Relaxed point defects in BeZnGe2As4 (Pc)

Each is one defect in a periodic cell, named by the atoms that it adds and removes. Nearby atoms may have rearranged, and its site needn't be the most stable one. Unless it was free, the lattice is the bulk crystal's, which may come from another functional.

Ga in place of one Be atom (As32Be7GaGe16Zn8, charge +1), loosely relaxed in r2SCAN:
64
Lattice="7.8038 -6.7518 -0.0003 7.8038 6.7518 -0.0003 -0.0004 0 12.8168" pbc="T T T"
Be 3.896 -2.215 0.004
Ge 7.767 -2.227 0.01
Zn 5.862 1.063 0.027
Zn 13.719 1.167 0.027
As 3.894 -2.253 2.291
As 11.684 -2.263 2.441
As 1.852 1.049 2.435
As 5.969 1.081 2.443
As 9.651 1.064 2.434
As 13.782 1.092 2.442
As 7.808 -2.133 2.466
As 7.811 4.623 2.461
Ge 5.847 -3.367 3.212
Zn 9.693 -3.417 3.241
Ge 3.91 -0.005 3.22
Be 7.803 -0.007 3.205
Ge 11.717 0.041 3.228
Ge 5.885 3.362 3.236
Zn 9.745 3.374 3.2
Be 7.801 6.744 3.209
As 7.799 -0.015 5.449
As 7.795 6.735 5.453
As 5.734 -3.413 5.641
As 3.926 0.099 5.648
As 9.869 3.343 5.627
As 9.858 -3.425 5.659
As 11.731 0.114 5.656
As 5.752 3.327 5.661
Ge 7.783 -4.518 6.394
Ge 1.947 -1.095 6.387
Zn 5.871 -1.127 6.402
Ge 9.751 -1.096 6.38
Zn 13.672 -1.128 6.402
Be 3.898 2.21 6.401
Ge 7.817 2.234 6.391
Be 11.695 2.231 6.398
As 3.896 2.24 8.696
As 11.692 2.274 8.685
As 1.847 -1.056 8.831
As 5.976 -1.085 8.833
As 9.646 -1.055 8.826
As 13.782 -1.082 8.838
As 7.79 -4.623 8.855
As 7.824 2.131 8.851
Zn 9.74 -3.373 9.535
Be 7.811 -6.743 9.607
Ge 5.847 -3.372 9.615
Ge 3.913 -0.014 9.607
Be 7.804 0.01 9.604
Ge 11.712 0.012 9.558
Ge 5.865 3.368 9.567
Zn 9.745 3.392 9.606
As 7.799 0.002 11.855
As 15.585 0.003 11.856
As 9.736 -3.41 11.979
As 3.914 -0.111 12.042
As 11.741 0.044 11.997
As 5.857 3.329 12.006
As 9.874 3.426 12.04
As 5.723 -3.317 12.052
Ga 11.698 -2.231 12.812
Ge 1.939 1.053 12.815
Ge 9.725 1.12 12.809
Ge 7.83 4.522 12.814

Ga in place of one Zn atom (As32Be8GaGe16Zn7, charge +1), relaxed in r2SCAN:
64
Lattice="7.8038 -6.7518 -0.0003 7.8038 6.7518 -0.0003 -0.0004 0 12.8168" pbc="T T T"
Ge 7.791 -2.251 0.009
Be 3.913 -2.218 0.014
Be 11.685 -2.219 0.017
Ge 1.925 1.116 0
Ga 5.856 1.133 0.001
Ge 9.778 1.113 0.007
Zn 13.673 1.129 0.001
Ge 7.83 4.508 0.008
As 3.894 -2.259 2.299
As 11.687 -2.247 2.302
As 1.841 1.069 2.441
As 9.663 1.067 2.443
As 13.773 1.091 2.431
As 7.809 -2.141 2.467
As 5.968 1.09 2.451
As 7.821 4.619 2.468
Ge 5.849 -3.375 3.223
Zn 9.744 -3.38 3.223
Ge 3.885 -0.009 3.209
Be 7.819 -0.015 3.192
Ge 11.72 0.008 3.22
Be 15.596 -0.003 3.206
Ge 5.848 3.406 3.206
Zn 9.748 3.369 3.224
As 7.795 -0.012 5.447
As 7.796 6.738 5.457
As 9.86 -3.413 5.648
As 3.93 0.105 5.642
As 5.739 3.329 5.639
As 9.871 3.338 5.65
As 5.737 -3.42 5.655
As 11.729 0.101 5.652
Ge 7.797 -4.515 6.403
Ge 1.95 -1.094 6.389
Zn 5.871 -1.128 6.402
Ge 9.749 -1.093 6.39
Zn 13.671 -1.131 6.404
Be 3.891 2.218 6.394
Ge 7.802 2.239 6.39
Be 11.699 2.213 6.412
As 11.695 2.248 8.706
As 3.883 2.256 8.692
As 1.851 -1.055 8.837
As 5.976 -1.089 8.837
As 9.646 -1.06 8.838
As 13.775 -1.093 8.844
As 7.804 -4.62 8.869
As 7.816 2.139 8.859
Ge 5.85 -3.382 9.614
Zn 9.737 -3.37 9.605
Be 0.004 0.004 9.608
Ge 3.92 0.002 9.585
Be 7.797 0.019 9.598
Ge 11.711 -0.008 9.61
Ge 5.852 3.36 9.59
Zn 9.752 3.389 9.602
As 7.809 0.018 11.865
As 15.597 0.001 11.859
As 5.736 -3.332 12.049
As 9.857 -3.328 12.041
As 3.896 -0.101 12.04
As 11.726 -0.11 12.048
As 5.737 3.438 12.043
As 9.88 3.419 12.038
